Relaxed structures from a DFT study of Co on Ru's site at the top of the slip by 1/3[-12-10] on (10-10) in Ru (P63/mmc)

They can include metastable forms and reference structures, such as a clean host or a free molecule. Learned potentials proposed many of the starting structures, and made any amorphous part.

A guest at one site (CoRu143, net moment 1.5 μB), relaxed in r2SCAN with the slip held:
144
Lattice="5.4086 -8.5252 0 5.4086 8.5252 0 0.2704 0 21.2724" pbc="T T T"
Ru 5.419 -5.328 0.714
Ru 2.704 -1.064 0.716
Ru 5.409 -1.066 0.718
Ru 8.113 -1.068 0.716
Co 2.704 3.197 0.716
Ru 5.398 3.197 0.714
Ru 8.113 3.197 0.714
Ru 5.409 7.46 0.718
Ru 4.056 -3.198 1.496
Ru 6.776 -3.202 1.487
Ru 1.367 1.071 1.487
Ru 4.041 1.071 1.487
Ru 6.762 1.067 1.496
Ru 9.464 1.067 1.496
Ru 4.041 5.323 1.487
Ru 6.762 5.327 1.496
Ru 4.055 -5.328 3.048
Ru 6.768 -5.328 3.039
Ru 1.351 -1.065 3.046
Ru 4.057 -1.064 3.046
Ru 6.76 -1.067 3.046
Ru 9.466 -1.067 3.046
Ru 4.049 3.197 3.038
Ru 6.762 3.197 3.048
Ru 5.407 -7.458 3.828
Ru 2.704 -3.192 3.832
Ru 5.407 -3.198 3.828
Ru 8.113 -3.2 3.83
Ru 2.704 1.069 3.83
Ru 5.41 1.067 3.828
Ru 8.113 1.061 3.832
Ru 5.41 5.327 3.828
Ru 5.415 -5.328 5.392
Ru 2.704 -1.064 5.403
Ru 5.409 -1.066 5.402
Ru 8.113 -1.068 5.403
Ru 2.704 3.197 5.405
Ru 5.402 3.197 5.392
Ru 8.113 3.197 5.4
Ru 5.409 7.459 5.402
Ru 4.058 -3.197 6.198
Ru 6.761 -3.197 6.199
Ru 1.352 1.065 6.199
Ru 4.056 1.065 6.199
Ru 6.759 1.066 6.198
Ru 9.467 1.066 6.198
Ru 4.056 5.329 6.199
Ru 6.759 5.328 6.198
Ru 4.057 -5.328 7.671
Ru 6.76 -5.328 7.672
Ru 1.352 -1.066 7.674
Ru 4.057 -1.066 7.673
Ru 6.76 -1.065 7.674
Ru 9.465 -1.065 7.673
Ru 4.057 3.197 7.672
Ru 6.76 3.197 7.671
Ru 5.408 -7.458 8.562
Ru 2.705 -3.198 8.562
Ru 5.408 -3.198 8.562
Ru 8.113 -3.197 8.563
Ru 2.704 1.066 8.563
Ru 5.409 1.067 8.563
Ru 8.113 1.067 8.562
Ru 5.409 5.327 8.563
Ru 4.327 -5.328 10.23
Ru 7.031 -5.328 10.23
Ru 1.623 -1.066 10.231
Ru 4.327 -1.066 10.231
Ru 7.031 -1.066 10.231
Ru 9.736 -1.065 10.231
Ru 4.327 3.197 10.23
Ru 7.03 3.197 10.23
Ru 5.679 -7.459 11.121
Ru 2.975 -3.197 11.12
Ru 5.679 -3.197 11.121
Ru 8.383 -3.197 11.121
Ru 2.975 1.066 11.121
Ru 5.679 1.066 11.121
Ru 8.383 1.066 11.12
Ru 5.679 5.328 11.121
Ru 5.68 -5.328 12.596
Ru 2.975 -1.066 12.596
Ru 5.679 -1.066 12.595
Ru 8.383 -1.066 12.596
Ru 2.975 3.197 12.596
Ru 5.678 3.197 12.596
Ru 8.383 3.197 12.597
Ru 5.679 7.46 12.595
Ru 4.327 -3.197 13.391
Ru 7.031 -3.197 13.391
Ru 1.623 1.065 13.391
Ru 4.327 1.065 13.391
Ru 7.031 1.066 13.391
Ru 9.736 1.066 13.391
Ru 4.327 5.328 13.391
Ru 7.031 5.328 13.391
Ru 4.327 -5.328 14.965
Ru 7.032 -5.328 14.966
Ru 1.622 -1.067 14.965
Ru 4.327 -1.067 14.964
Ru 7.031 -1.065 14.965
Ru 9.736 -1.065 14.964
Ru 4.326 3.197 14.966
Ru 7.031 3.197 14.965
Ru 2.975 -3.198 15.748
Ru 8.383 -3.197 15.746
Ru 2.975 1.065 15.746
Ru 8.383 1.067 15.748
Ru 5.679 -7.458 15.751
Ru 5.679 -3.198 15.751
Ru 5.679 1.067 15.751
Ru 5.679 5.327 15.751
Ru 5.685 -5.328 17.314
Ru 2.975 -1.064 17.301
Ru 5.679 -1.066 17.303
Ru 8.383 -1.068 17.301
Ru 2.975 3.197 17.301
Ru 5.673 3.197 17.314
Ru 8.383 3.197 17.301
Ru 5.679 7.46 17.303
Ru 4.327 -3.196 18.084
Ru 7.033 -3.198 18.083
Ru 1.624 1.067 18.083
Ru 4.325 1.067 18.083
Ru 7.031 1.064 18.084
Ru 9.736 1.064 18.084
Ru 4.325 5.327 18.083
Ru 7.031 5.33 18.084
Ru 4.325 -5.328 19.649
Ru 1.624 -1.064 19.649
Ru 4.325 -1.064 19.649
Ru 7.033 -1.067 19.649
Ru 9.734 -1.067 19.649
Ru 7.032 3.197 19.649
Ru 7.034 -5.328 19.66
Ru 4.324 3.197 19.659
Ru 5.679 -7.461 20.424
Ru 2.975 -3.195 20.422
Ru 5.679 -3.195 20.424
Ru 8.383 -3.203 20.441
Ru 2.975 1.072 20.441
Ru 5.679 1.064 20.424
Ru 8.383 1.063 20.422
Ru 5.679 5.33 20.424

A guest at one site (CoRu143, net moment 1.8 μB), relaxed in r2SCAN with the slip held:
144
Lattice="5.4086 -8.5252 0 5.4086 8.5252 0 0.2704 0 21.2724" pbc="T T T"
Ru 5.408 -5.328 0.717
Ru 2.704 -1.066 0.716
Ru 5.409 -1.065 0.716
Ru 8.113 -1.065 0.718
Ru 2.704 3.197 0.716
Ru 5.409 3.197 0.716
Ru 8.113 3.196 0.718
Ru 5.408 7.459 0.717
Ru 4.056 -3.197 1.498
Ru 6.76 -3.196 1.498
Ru 1.35 1.066 1.496
Ru 4.058 1.066 1.496
Ru 6.761 1.066 1.499
Ru 9.466 1.066 1.5
Ru 4.056 5.329 1.498
Ru 6.76 5.327 1.498
Ru 4.058 -5.329 3.054
Ru 6.76 -5.328 3.051
Ru 1.352 -1.066 3.051
Ru 4.056 -1.067 3.051
Ru 6.759 -1.065 3.055
Ru 9.467 -1.065 3.054
Ru 4.056 3.199 3.051
Ru 6.759 3.196 3.055
Ru 5.415 -7.46 3.847
Ru 2.704 -3.196 3.835
Ru 5.407 -3.196 3.838
Ru 8.113 -3.198 3.835
Ru 2.702 1.066 3.831
Ru 5.406 1.066 3.844
Ru 8.114 1.066 3.838
Ru 5.407 5.328 3.838
Ru 5.409 -5.329 5.412
Ru 2.702 -1.063 5.4
Ru 5.41 -1.065 5.412
Ru 8.114 -1.071 5.409
Ru 2.702 3.194 5.4
Ru 5.41 3.196 5.412
Ru 8.114 3.202 5.409
Ru 5.409 7.46 5.412
Ru 4.055 -3.193 6.208
Ru 6.757 -3.195 6.204
Ru 1.366 1.066 6.212
Ru 4.055 1.066 6.172
Ru 6.758 1.066 6.211
Ru 9.465 1.066 6.211
Ru 4.055 5.324 6.208
Ru 6.757 5.327 6.204
Ru 4.062 -5.323 7.68
Ru 6.777 -5.313 7.674
Ru 1.368 -1.081 7.674
Ru 4.028 -1.054 7.681
Ru 6.767 -1.064 7.678
Ru 9.47 -1.07 7.68
Ru 4.028 3.185 7.681
Ru 6.767 3.195 7.678
Ru 5.421 -7.46 8.571
Ru 2.699 -3.201 8.57
Ru 5.405 -3.175 8.571
Ru 8.108 -3.193 8.57
Co 2.73 1.066 8.555
Ru 5.383 1.066 8.574
Ru 8.119 1.066 8.568
Ru 5.405 5.307 8.571
Ru 4.321 -5.337 10.231
Ru 7.024 -5.326 10.21
Ru 1.616 -1.068 10.21
Ru 4.34 -1.086 10.232
Ru 7.031 -1.067 10.235
Ru 9.73 -1.057 10.231
Ru 4.34 3.217 10.232
Ru 7.031 3.198 10.235
Ru 5.678 -7.46 11.121
Ru 2.975 -3.202 11.122
Ru 5.68 -3.207 11.122
Ru 8.383 -3.192 11.122
Ru 2.979 1.066 11.07
Ru 5.679 1.066 11.119
Ru 8.379 1.066 11.124
Ru 5.68 5.338 11.122
Ru 5.678 -5.331 12.599
Ru 2.976 -1.067 12.579
Ru 5.681 -1.068 12.595
Ru 8.382 -1.066 12.597
Ru 2.976 3.198 12.579
Ru 5.681 3.199 12.595
Ru 8.382 3.197 12.597
Ru 5.678 7.462 12.599
Ru 4.326 -3.196 13.39
Ru 7.034 -3.201 13.39
Ru 1.626 1.066 13.376
Ru 4.322 1.066 13.374
Ru 7.03 1.066 13.391
Ru 9.735 1.066 13.39
Ru 4.326 5.327 13.39
Ru 7.034 5.332 13.39
Ru 4.327 -5.329 14.961
Ru 7.032 -5.33 14.959
Ru 1.624 -1.064 14.959
Ru 4.325 -1.064 14.958
Ru 7.031 -1.066 14.963
Ru 9.736 -1.065 14.961
Ru 4.325 3.195 14.958
Ru 7.031 3.197 14.963
Ru 5.681 -7.46 15.741
Ru 2.975 -3.196 15.745
Ru 5.679 -3.196 15.744
Ru 8.383 -3.198 15.745
Ru 2.974 1.066 15.742
Ru 5.678 1.066 15.741
Ru 8.383 1.066 15.745
Ru 5.679 5.328 15.744
Ru 5.679 -5.328 17.297
Ru 2.975 -1.066 17.298
Ru 5.679 -1.066 17.298
Ru 8.383 -1.066 17.3
Ru 2.975 3.197 17.298
Ru 5.679 3.197 17.298
Ru 8.383 3.197 17.3
Ru 5.679 7.459 17.297
Ru 4.327 -3.197 18.081
Ru 7.031 -3.197 18.081
Ru 1.623 1.066 18.079
Ru 4.327 1.066 18.08
Ru 7.03 1.066 18.08
Ru 9.736 1.066 18.081
Ru 4.327 5.328 18.081
Ru 7.031 5.328 18.081
Ru 4.327 -5.329 19.647
Ru 7.031 -5.328 19.646
Ru 1.623 -1.066 19.646
Ru 4.326 -1.066 19.646
Ru 7.031 -1.065 19.647
Ru 9.736 -1.065 19.647
Ru 4.326 3.197 19.646
Ru 7.031 3.197 19.647
Ru 5.68 -7.46 20.422
Ru 2.975 -3.197 20.422
Ru 5.679 -3.197 20.422
Ru 8.384 -3.197 20.422
Ru 2.975 1.066 20.422
Ru 5.677 1.066 20.422
Ru 8.384 1.066 20.422
Ru 5.679 5.328 20.422

A guest at one site (CoRu143, net moment 1.9 μB), relaxed in r2SCAN with the slip held:
144
Lattice="5.4086 -8.5252 0 5.4086 8.5252 0 0.2704 0 21.2724" pbc="T T T"
Ru 5.408 -5.328 0.716
Ru 2.705 -1.067 0.717
Ru 5.408 -1.065 0.717
Ru 8.113 -1.065 0.717
Ru 2.705 3.197 0.716
Ru 5.409 3.197 0.718
Ru 8.112 3.197 0.718
Ru 5.408 7.459 0.717
Ru 4.056 -3.198 1.502
Ru 6.761 -3.197 1.498
Ru 1.352 1.065 1.498
Ru 4.057 1.066 1.501
Ru 6.76 1.066 1.5
Ru 9.465 1.067 1.502
Ru 4.057 5.327 1.501
Ru 6.76 5.327 1.5
Ru 4.063 -5.328 3.064
Ru 6.761 -5.328 3.054
Ru 1.353 -1.065 3.053
Ru 4.056 -1.066 3.056
Ru 6.761 -1.066 3.053
Ru 9.465 -1.065 3.056
Ru 4.049 3.197 3.064
Ru 6.76 3.197 3.053
Ru 5.411 -7.459 3.835
Ru 2.704 -3.197 3.837
Ru 5.411 -3.197 3.835
Ru 8.11 -3.195 3.836
Ru 2.702 1.064 3.836
Ru 5.409 1.065 3.837
Ru 8.113 1.066 3.837
Ru 5.409 5.329 3.837
Ru 5.41 -5.328 5.407
Ru 2.704 -1.066 5.41
Ru 5.408 -1.069 5.408
Ru 8.112 -1.066 5.41
Ru 2.708 3.197 5.398
Ru 5.408 3.197 5.416
Ru 8.11 3.197 5.412
Ru 5.408 7.463 5.408
Ru 4.059 -3.199 6.204
Ru 6.762 -3.209 6.224
Ru 1.353 1.078 6.224
Ru 4.054 1.066 6.204
Ru 6.76 1.062 6.206
Ru 9.467 1.067 6.204
Ru 4.054 5.328 6.204
Ru 6.76 5.332 6.206
Ru 4.076 -5.328 7.674
Co 6.758 -5.328 7.666
Ru 1.351 -1.059 7.68
Ru 4.066 -1.067 7.679
Ru 6.76 -1.072 7.68
Ru 9.474 -1.065 7.679
Ru 4.022 3.197 7.679
Ru 6.762 3.197 7.675
Ru 5.414 -7.443 8.565
Ru 2.704 -3.199 8.562
Ru 5.414 -3.214 8.565
Ru 8.114 -3.172 8.554
Ru 2.705 1.041 8.554
Ru 5.403 1.073 8.564
Ru 8.113 1.067 8.562
Ru 5.403 5.321 8.564
Ru 4.325 -5.328 10.228
Ru 7.024 -5.328 10.185
Ru 1.624 -1.075 10.23
Ru 4.329 -1.076 10.227
Ru 7.032 -1.056 10.23
Ru 9.737 -1.055 10.227
Ru 4.331 3.197 10.23
Ru 7.031 3.197 10.23
Ru 5.683 -7.459 11.114
Ru 2.974 -3.198 11.122
Ru 5.683 -3.197 11.114
Ru 8.381 -3.199 11.109
Ru 2.973 1.068 11.109
Ru 5.678 1.067 11.121
Ru 8.383 1.067 11.122
Ru 5.678 5.327 11.121
Ru 5.68 -5.328 12.584
Ru 2.975 -1.065 12.591
Ru 5.68 -1.067 12.592
Ru 8.384 -1.067 12.591
Ru 2.969 3.197 12.573
Ru 5.68 3.197 12.595
Ru 8.383 3.197 12.594
Ru 5.68 7.461 12.592
Ru 4.327 -3.196 13.387
Ru 7.032 -3.199 13.387
Ru 1.624 1.067 13.387
Ru 4.325 1.067 13.384
Ru 7.031 1.064 13.389
Ru 9.736 1.065 13.387
Ru 4.325 5.327 13.384
Ru 7.031 5.33 13.389
Ru 4.328 -5.328 14.959
Ru 7.031 -5.328 14.96
Ru 1.623 -1.065 14.961
Ru 4.327 -1.065 14.96
Ru 7.031 -1.066 14.961
Ru 9.735 -1.066 14.96
Ru 4.324 3.197 14.959
Ru 7.031 3.197 14.962
Ru 5.68 -7.46 15.743
Ru 2.976 -3.197 15.744
Ru 5.68 -3.197 15.743
Ru 8.383 -3.197 15.744
Ru 2.974 1.066 15.744
Ru 5.678 1.066 15.744
Ru 8.384 1.066 15.744
Ru 5.678 5.328 15.744
Ru 5.679 -5.328 17.297
Ru 2.975 -1.066 17.299
Ru 5.679 -1.065 17.298
Ru 8.383 -1.065 17.299
Ru 2.975 3.197 17.297
Ru 5.678 3.197 17.298
Ru 8.383 3.197 17.299
Ru 5.679 7.459 17.298
Ru 4.327 -3.197 18.081
Ru 7.031 -3.197 18.081
Ru 1.623 1.065 18.081
Ru 4.327 1.066 18.081
Ru 7.031 1.066 18.08
Ru 9.735 1.066 18.081
Ru 4.327 5.328 18.081
Ru 7.031 5.328 18.08
Ru 4.329 -5.328 19.649
Ru 7.031 -5.328 19.648
Ru 1.623 -1.066 19.647
Ru 4.327 -1.066 19.648
Ru 7.031 -1.065 19.647
Ru 9.735 -1.066 19.648
Ru 4.325 3.197 19.648
Ru 7.031 3.197 19.647
Ru 5.679 -7.46 20.422
Ru 2.975 -3.197 20.423
Ru 5.679 -3.196 20.422
Ru 8.383 -3.196 20.423
Ru 2.974 1.065 20.423
Ru 5.678 1.066 20.423
Ru 8.384 1.066 20.423
Ru 5.678 5.328 20.423

A guest at one site (CoRu143, net moment 1.6 μB), relaxed in r2SCAN with the slip held:
144
Lattice="5.4086 -8.5252 0 5.4086 8.5252 0 0.2704 0 21.2724" pbc="T T T"
Ru 5.409 -5.328 0.718
Ru 2.704 -1.066 0.718
Ru 5.407 -1.065 0.719
Ru 8.115 -1.065 0.719
Ru 2.704 3.198 0.718
Ru 5.407 3.196 0.719
Ru 8.115 3.196 0.719
Ru 5.409 7.459 0.718
Ru 4.056 -3.197 1.5
Ru 6.761 -3.199 1.499
Ru 1.352 1.066 1.497
Ru 4.051 1.066 1.51
Ru 6.761 1.066 1.503
Ru 9.47 1.066 1.51
Ru 4.056 5.328 1.5
Ru 6.761 5.33 1.499
Ru 4.055 -5.328 3.053
Ru 6.761 -5.331 3.053
Ru 1.352 -1.062 3.053
Ru 4.058 -1.066 3.053
Ru 6.761 -1.07 3.053
Ru 9.464 -1.065 3.053
Ru 4.058 3.197 3.053
Ru 6.761 3.201 3.053
Ru 5.412 -7.46 3.843
Ru 2.705 -3.197 3.836
Ru 5.407 -3.197 3.836
Ru 8.114 -3.197 3.836
Ru 2.701 1.066 3.843
Ru 5.409 1.066 3.838
Ru 8.112 1.066 3.838
Ru 5.407 5.328 3.836
Ru 5.419 -5.332 5.413
Ru 2.695 -1.064 5.412
Ru 5.409 -1.065 5.409
Ru 8.112 -1.065 5.408
Ru 2.695 3.195 5.412
Ru 5.409 3.196 5.409
Ru 8.112 3.196 5.408
Ru 5.419 7.463 5.413
Ru 4.056 -3.197 6.199
Ru 6.76 -3.201 6.201
Co 1.353 1.066 6.184
Ru 4.047 1.066 6.204
Ru 6.761 1.066 6.209
Ru 9.475 1.066 6.206
Ru 4.056 5.328 6.199
Ru 6.76 5.332 6.201
Ru 4.055 -5.328 7.674
Ru 6.762 -5.348 7.652
Ru 4.056 -1.065 7.674
Ru 6.761 -1.07 7.679
Ru 9.464 -1.066 7.674
Ru 1.354 -1.046 7.652
Ru 4.056 3.197 7.674
Ru 6.761 3.202 7.679
Ru 5.446 -7.46 8.548
Ru 2.674 1.066 8.545
Ru 2.699 -3.186 8.562
Ru 5.41 -3.209 8.561
Ru 8.107 -3.207 8.562
Ru 5.408 1.066 8.568
Ru 8.115 1.066 8.569
Ru 5.41 5.34 8.561
Ru 4.322 -5.32 10.229
Ru 7.031 -5.331 10.225
Ru 1.623 -1.063 10.225
Ru 4.331 -1.077 10.23
Ru 7.032 -1.066 10.232
Ru 9.73 -1.074 10.229
Ru 4.331 3.208 10.23
Ru 7.032 3.197 10.232
Ru 5.668 -7.46 11.112
Ru 2.974 -3.199 11.119
Ru 5.682 -3.196 11.121
Ru 8.382 -3.195 11.119
Ru 2.983 1.066 11.098
Ru 5.679 1.066 11.119
Ru 8.383 1.066 11.12
Ru 5.682 5.328 11.121
Ru 5.679 -5.33 12.59
Ru 2.975 -1.064 12.585
Ru 5.679 -1.065 12.595
Ru 8.384 -1.065 12.597
Ru 2.975 3.195 12.585
Ru 5.679 3.196 12.595
Ru 8.384 3.196 12.597
Ru 5.679 7.461 12.59
Ru 4.327 -3.197 13.389
Ru 7.031 -3.198 13.389
Ru 1.622 1.066 13.379
Ru 4.327 1.066 13.388
Ru 7.031 1.066 13.391
Ru 9.735 1.066 13.391
Ru 4.327 5.328 13.389
Ru 7.031 5.329 13.389
Ru 4.327 -5.328 14.963
Ru 7.031 -5.329 14.96
Ru 1.623 -1.065 14.96
Ru 4.327 -1.066 14.962
Ru 7.031 -1.066 14.963
Ru 9.735 -1.066 14.963
Ru 4.327 3.197 14.962
Ru 7.031 3.198 14.963
Ru 5.68 -7.46 15.743
Ru 2.975 -3.196 15.745
Ru 5.679 -3.197 15.745
Ru 8.383 -3.198 15.745
Ru 2.974 1.066 15.744
Ru 5.678 1.066 15.744
Ru 8.383 1.066 15.745
Ru 5.679 5.328 15.745
Ru 5.679 -5.329 17.299
Ru 2.974 -1.066 17.299
Ru 5.679 -1.065 17.3
Ru 8.384 -1.065 17.3
Ru 2.974 3.197 17.299
Ru 5.679 3.197 17.3
Ru 8.384 3.197 17.3
Ru 5.679 7.46 17.299
Ru 4.327 -3.197 18.082
Ru 7.031 -3.197 18.082
Ru 1.623 1.066 18.081
Ru 4.325 1.066 18.081
Ru 7.031 1.066 18.084
Ru 9.737 1.066 18.082
Ru 4.327 5.328 18.082
Ru 7.031 5.328 18.082
Ru 4.327 -5.329 19.648
Ru 7.031 -5.328 19.648
Ru 1.623 -1.066 19.648
Ru 4.327 -1.065 19.648
Ru 7.031 -1.066 19.649
Ru 9.735 -1.065 19.648
Ru 4.327 3.196 19.648
Ru 7.031 3.197 19.649
Ru 5.679 -7.46 20.424
Ru 2.975 -3.197 20.423
Ru 5.679 -3.197 20.423
Ru 8.383 -3.197 20.423
Ru 2.975 1.066 20.424
Ru 5.68 1.066 20.423
Ru 8.382 1.066 20.423
Ru 5.679 5.328 20.423

A guest at one site (CoRu143, net moment 1.2 μB), relaxed in r2SCAN with the slip held:
144
Lattice="5.4086 -8.5252 0 5.4086 8.5252 0 0.2704 0 21.2724" pbc="T T T"
Ru 5.415 -5.328 0.704
Ru 2.705 -1.064 0.711
Ru 5.408 -1.068 0.711
Ru 8.114 -1.067 0.711
Ru 2.698 3.197 0.704
Ru 5.41 3.197 0.713
Ru 8.111 3.197 0.713
Ru 5.408 7.461 0.711
Ru 4.055 -3.198 1.493
Ru 6.761 -3.2 1.494
Ru 1.352 1.069 1.494
Ru 4.057 1.066 1.493
Ru 6.761 1.061 1.496
Ru 9.464 1.066 1.493
Ru 4.057 5.328 1.493
Ru 6.761 5.333 1.496
Ru 4.063 -5.328 3.037
Ru 6.761 -5.328 3.049
Ru 1.352 -1.063 3.048
Ru 4.056 -1.066 3.047
Ru 6.761 -1.068 3.048
Ru 9.465 -1.066 3.047
Ru 4.05 3.197 3.037
Ru 6.761 3.197 3.046
Ru 5.409 -7.46 3.83
Ru 2.706 -3.198 3.829
Ru 5.409 -3.196 3.83
Ru 8.113 -3.196 3.83
Ru 2.704 1.065 3.83
Ru 5.407 1.066 3.828
Ru 8.115 1.066 3.829
Ru 5.407 5.327 3.828
Ru 5.408 -5.328 5.404
Ru 2.704 -1.066 5.404
Ru 5.409 -1.065 5.404
Ru 8.112 -1.065 5.404
Ru 2.705 3.197 5.404
Ru 5.41 3.197 5.403
Ru 8.111 3.197 5.404
Ru 5.409 7.459 5.404
Ru 4.056 -3.197 6.2
Ru 6.761 -3.197 6.2
Ru 1.352 1.065 6.2
Ru 4.056 1.066 6.2
Ru 6.761 1.066 6.198
Ru 9.465 1.066 6.2
Ru 4.056 5.328 6.2
Ru 6.761 5.328 6.198
Ru 4.056 -5.328 7.674
Ru 6.761 -5.328 7.674
Ru 1.352 -1.066 7.674
Ru 4.056 -1.066 7.674
Ru 6.761 -1.066 7.674
Ru 9.465 -1.066 7.674
Ru 4.057 3.197 7.674
Ru 6.761 3.197 7.673
Ru 5.409 -7.459 8.564
Ru 2.704 -3.197 8.564
Ru 5.409 -3.197 8.564
Ru 8.113 -3.197 8.565
Ru 2.704 1.066 8.565
Ru 5.409 1.066 8.564
Ru 8.113 1.066 8.564
Ru 5.409 5.328 8.564
Ru 4.327 -5.328 10.233
Ru 7.031 -5.328 10.233
Ru 1.622 -1.066 10.233
Ru 4.327 -1.066 10.232
Ru 7.031 -1.066 10.233
Ru 9.735 -1.065 10.232
Ru 4.327 3.197 10.233
Ru 7.031 3.197 10.233
Ru 5.678 -7.459 11.122
Ru 2.975 -3.197 11.122
Ru 5.678 -3.197 11.122
Ru 8.384 -3.197 11.122
Ru 2.975 1.066 11.122
Ru 5.678 1.066 11.122
Ru 8.384 1.066 11.122
Ru 5.678 5.328 11.122
Ru 5.68 -5.328 12.597
Ru 2.975 -1.066 12.596
Ru 5.679 -1.065 12.596
Ru 8.384 -1.065 12.596
Ru 2.974 3.197 12.597
Ru 5.681 3.197 12.597
Ru 8.381 3.197 12.597
Ru 5.679 7.459 12.596
Ru 4.327 -3.198 13.395
Ru 7.031 -3.197 13.391
Ru 1.623 1.065 13.391
Ru 4.327 1.067 13.395
Ru 7.031 1.066 13.393
Ru 9.736 1.067 13.395
Ru 4.327 5.327 13.395
Ru 7.031 5.328 13.393
Ru 4.333 -5.328 14.978
Ru 7.031 -5.328 14.965
Ru 1.623 -1.063 14.965
Ru 4.327 -1.066 14.967
Ru 7.031 -1.068 14.965
Ru 9.735 -1.066 14.967
Ru 4.321 3.197 14.978
Ru 7.031 3.197 14.964
Ru 5.681 -7.458 15.748
Ru 2.975 -3.195 15.748
Ru 5.681 -3.198 15.748
Ru 8.381 -3.198 15.749
Ru 2.973 1.067 15.749
Ru 5.679 1.064 15.748
Ru 8.383 1.064 15.748
Ru 5.679 5.33 15.748
Ru 5.682 -5.328 17.313
Ru 2.973 -1.064 17.302
Ru 5.68 -1.067 17.301
Ru 8.382 -1.067 17.302
Ru 2.971 3.197 17.313
Ru 5.68 3.197 17.301
Ru 8.382 3.197 17.301
Ru 5.68 7.461 17.301
Ru 4.326 -3.195 18.083
Ru 7.031 -3.202 18.1
Ru 1.623 1.071 18.1
Ru 4.327 1.064 18.083
Ru 7.031 1.063 18.082
Ru 9.735 1.064 18.083
Ru 4.327 5.33 18.083
Ru 7.031 5.331 18.082
Ru 4.337 -5.328 19.645
Co 7.031 -5.328 19.648
Ru 1.623 -1.063 19.647
Ru 7.031 -1.068 19.647
Ru 4.316 3.197 19.646
Ru 7.031 3.197 19.645
Ru 4.327 -1.066 19.65
Ru 9.735 -1.066 19.65
Ru 5.694 -7.453 20.411
Ru 2.974 -3.198 20.421
Ru 5.694 -3.204 20.411
Ru 8.368 -3.203 20.411
Ru 2.959 1.072 20.411
Ru 5.68 1.067 20.421
Ru 8.382 1.067 20.421
Ru 5.68 5.327 20.421
